Tetragonal PdCdIn4 from first principles

PdCdIn4 was derived from PdZnIn4 (P4/mmm; itself a constructed crystal) by replacing Zn by Cd.

Method
PBEsol: plane-wave DFT (VASP), gave the structure
PET-OMat-S: machine-learned potential, relaxed for itself
r2SCAN: meta-GGA DFT (VASP), relaxed for itself
vdW-DF3-opt2: plane-wave DFT (Quantum ESPRESSO), relaxed for itself

Computing times, on virtual CPUs of a shared Intel Xeon server
Method | k-points | One run
PBEsol (VASP) | 9×9×6 | not given
vdW-DF3-opt2 (Quantum ESPRESSO) | 9×9×6 | 2.8 min on 8 CPUs
r2SCAN (VASP) | 9×9×6 | not given
HSE06 (VASP) | 8×8×6 | not given
PET-OMat-S | n/a | under 1 s on 1 CPU
One run is the wall time to compute the 6-atom cell from scratch, at fixed geometry with those k-points, plus any analysis of its bands, orbitals and charges, which differs between methods. HSE06 (VASP) takes its exact exchange from every second k-point along each axis.

PBEsol: This metal's shear constants change too much with the k-mesh or smearing to give. vdW-DF3-opt2 is a nonlocal van der Waals functional of the third generation, whose exchange and kernel were fitted together to molecular dimers. The density of states is a broadened average over interpolated bands, and can be 20% or more from the value at the Fermi level itself.

Properties
Property | PBEsol | PET-OMat-S | r2SCAN | vdW-DF3-opt2
Formation energy (eV/atom) | −0.178 | −0.186 | −0.233 | −0.161
Volume per atom (Å³) | 23.80 | 25.80 | 24.36 | 24.59
Bulk modulus (GPa) | 58 | 27 | 57 | n/a
Density of states at E_F (states/eV per atom) | 0.35 | n/a | 0.34 | 0.38
Highest phonon at Γ (cm⁻¹) | 163 | 143 | 159 | n/a

It has no band gap in PBEsol. It has none in HSE06 either.

Stability
At 0 K, PBEsol finds no imaginary vibration at the zone centre, though PET-OMat-S finds a vibration that is very soft or unstable.

Structure
data_PdCdIn4
_symmetry_space_group_name_H-M 'P4/mmm'
_symmetry_Int_Tables_number 123
_cell_length_a 4.567
_cell_length_b 4.567
_cell_length_c 6.846
_cell_angle_alpha 90
_cell_angle_beta 90
_cell_angle_gamma 90
loop_
_atom_site_label
_atom_site_fract_x
_atom_site_fract_y
_atom_site_fract_z
Cd1 0.5 0.5 0.5
Pd1 0 0 0
In1 0 0.5 0.2286